Relaxed structures from a DFT study of Ti(C6H6)(NH3) adsorbed on N/Ti-terminated TiN(100)

They can include metastable forms and reference structures, such as a clean host or a free molecule. Learned potentials proposed many of the starting structures, and made any amorphous part.

A slab (C6H9N49Ti49), relaxed in rev-vdW-DF2 with the first 48 atoms held:
113
Lattice="10.7848 0 0 -4.148 9.9552 0 0 0 25" pbc="T T F"
N 0.01 0 6
Ti 2.084 0.415 6
N 4.158 0.83 6
Ti 6.232 1.244 6
N 8.306 1.659 6
Ti -0.405 2.074 6
N 1.669 2.489 6
Ti 3.743 2.904 6
N 5.817 3.318 6
Ti 7.891 3.733 6
N -0.82 4.148 6
Ti 1.254 4.563 6
N 3.328 4.978 6
Ti 5.402 5.392 6
N 7.476 5.807 6
Ti -1.234 6.222 6
N 0.84 6.637 6
Ti 2.914 7.052 6
N 4.988 7.466 6
Ti 7.062 7.881 6
N -1.649 8.296 6
Ti 0.425 8.711 6
N 2.499 9.126 6
Ti 4.573 9.54 6
Ti 0.01 0 8.115
N 2.084 0.415 8.115
Ti 4.158 0.83 8.115
N 6.232 1.244 8.115
Ti 8.306 1.659 8.115
N -0.405 2.074 8.115
Ti 1.669 2.489 8.115
N 3.743 2.904 8.115
Ti 5.817 3.318 8.115
N 7.891 3.733 8.115
Ti -0.82 4.148 8.115
N 1.254 4.563 8.115
Ti 3.328 4.978 8.115
N 5.402 5.392 8.115
Ti 7.476 5.807 8.115
N -1.234 6.222 8.115
Ti 0.84 6.637 8.115
N 2.914 7.052 8.115
Ti 4.988 7.466 8.115
N 7.062 7.881 8.115
Ti -1.649 8.296 8.115
N 0.425 8.711 8.115
Ti 2.499 9.126 8.115
N 4.573 9.54 8.115
N 0.013 -0.001 10.239
Ti 2.1 0.399 10.225
Ti 6.222 1.23 10.235
N 8.305 1.659 10.235
Ti -0.403 2.069 10.209
N 1.669 2.487 10.24
Ti 3.745 2.899 10.216
N 5.817 3.317 10.241
Ti 7.889 3.731 10.208
N -0.819 4.149 10.238
Ti 1.257 4.572 10.214
N 3.328 4.978 10.242
Ti 5.396 5.389 10.21
N 7.478 5.806 10.237
Ti -1.224 6.241 10.223
Ti 2.895 7.06 10.233
N 4.991 7.465 10.236
Ti 7.081 7.888 10.224
N 2.494 9.123 10.227
Ti 4.565 9.538 10.224
N 4.157 0.827 10.263
N 0.839 6.64 10.26
N -1.644 8.298 10.252
Ti 0.427 8.709 10.319
Ti 0.015 0.014 12.224
Ti 8.315 1.686 12.221
Ti 1.653 2.5 12.227
Ti 5.827 3.322 12.235
Ti -0.828 4.138 12.225
Ti 3.339 4.974 12.235
Ti 7.48 5.793 12.223
Ti 5.006 7.441 12.217
Ti 4.124 0.894 12.302
Ti 0.841 6.563 12.297
Ti -1.675 8.284 12.322
Ti 2.542 9.136 12.258
N 2.063 0.429 12.356
N 6.247 1.264 12.393
N -0.406 2.076 12.383
N 3.74 2.909 12.397
N 7.892 3.732 12.383
N 1.253 4.555 12.397
N 5.407 5.39 12.382
N -1.248 6.2 12.361
N 2.937 7.037 12.389
N 7.053 7.875 12.369
N 0.456 8.715 12.384
N 4.592 9.543 12.391
H 3.697 9.312 14.203
H -2.528 8.263 14.42
Ti 0.605 8.762 14.39
N 2.847 9.132 14.783
C -1.56 8.414 14.918
H 2.387 0.65 15.007
H -1.09 6.278 15.011
C -0.796 7.275 15.335
H 3.045 8.286 15.33
C -1.152 9.752 15.299
H 2.766 9.926 15.428
C 0.304 7.453 16.228
C -0.1 9.893 16.262
H 4.331 0.935 16.604
H 0.875 6.586 16.561
C 0.58 8.752 16.745
H 1.42 8.883 17.43

A slab (C6H9N49Ti49), relaxed in rev-vdW-DF2 with the first 48 atoms held:
113
Lattice="10.7848 0 0 -4.148 9.9552 0 0 0 25" pbc="T T F"
N 0.01 0 6
Ti 2.084 0.415 6
N 4.158 0.83 6
Ti 6.232 1.244 6
N 8.306 1.659 6
Ti -0.405 2.074 6
N 1.669 2.489 6
Ti 3.743 2.904 6
N 5.817 3.318 6
Ti 7.891 3.733 6
N -0.82 4.148 6
Ti 1.254 4.563 6
N 3.328 4.978 6
Ti 5.402 5.392 6
N 7.476 5.807 6
Ti -1.234 6.222 6
N 0.84 6.637 6
Ti 2.914 7.052 6
N 4.988 7.466 6
Ti 7.062 7.881 6
N -1.649 8.296 6
Ti 0.425 8.711 6
N 2.499 9.126 6
Ti 4.573 9.54 6
Ti 0.01 0 8.115
N 2.084 0.415 8.115
Ti 4.158 0.83 8.115
N 6.232 1.244 8.115
Ti 8.306 1.659 8.115
N -0.405 2.074 8.115
Ti 1.669 2.489 8.115
N 3.743 2.904 8.115
Ti 5.817 3.318 8.115
N 7.891 3.733 8.115
Ti -0.82 4.148 8.115
N 1.254 4.563 8.115
Ti 3.328 4.978 8.115
N 5.402 5.392 8.115
Ti 7.476 5.807 8.115
N -1.234 6.222 8.115
Ti 0.84 6.637 8.115
N 2.914 7.052 8.115
Ti 4.988 7.466 8.115
N 7.062 7.881 8.115
Ti -1.649 8.296 8.115
N 0.425 8.711 8.115
Ti 2.499 9.126 8.115
N 4.573 9.54 8.115
N 0.012 0 10.238
Ti 2.1 0.401 10.223
Ti 6.221 1.229 10.237
N 8.304 1.66 10.235
Ti -0.404 2.07 10.209
N 1.669 2.488 10.238
Ti 3.746 2.899 10.217
N 5.817 3.317 10.241
Ti 7.889 3.732 10.209
N -0.82 4.15 10.238
Ti 1.257 4.572 10.213
N 3.329 4.978 10.242
Ti 5.396 5.388 10.21
N 7.478 5.806 10.238
Ti -1.224 6.241 10.224
Ti 2.897 7.06 10.231
N 4.991 7.465 10.236
Ti 7.08 7.888 10.223
N 2.494 9.123 10.226
Ti 4.565 9.539 10.224
N 4.157 0.827 10.262
N 0.839 6.641 10.259
N -1.644 8.299 10.253
Ti 0.428 8.71 10.319
Ti 0.013 0.016 12.222
Ti 8.314 1.686 12.222
Ti 1.651 2.502 12.225
Ti 5.827 3.321 12.236
Ti -0.828 4.139 12.227
Ti 3.339 4.974 12.235
Ti 7.482 5.795 12.224
Ti 5.007 7.441 12.216
N 2.061 0.431 12.346
Ti 4.12 0.894 12.305
Ti 0.843 6.564 12.293
Ti -1.675 8.286 12.319
Ti 2.543 9.136 12.258
N 6.247 1.265 12.395
N -0.406 2.077 12.383
N 3.739 2.91 12.398
N 7.892 3.733 12.383
N 1.253 4.557 12.396
N 5.408 5.391 12.382
N -1.247 6.202 12.369
N 2.938 7.038 12.388
N 7.054 7.877 12.371
N 0.456 8.714 12.384
N 4.592 9.543 12.391
H 3.707 9.254 14.202
H -2.549 8.473 14.418
Ti 0.605 8.805 14.387
N 2.86 9.065 14.783
C -1.579 8.585 14.923
H 2.488 0.835 14.955
H -1.233 6.436 15.071
C -1.082 9.915 15.245
H 3.038 8.18 15.273
C -0.891 7.423 15.379
H 2.815 9.819 15.477
C 4.104 0.06 16.235
C 0.237 7.557 16.245
H 4.44 1.047 16.557
H 0.753 6.668 16.606
C 0.572 8.854 16.743
H 1.412 8.955 17.434
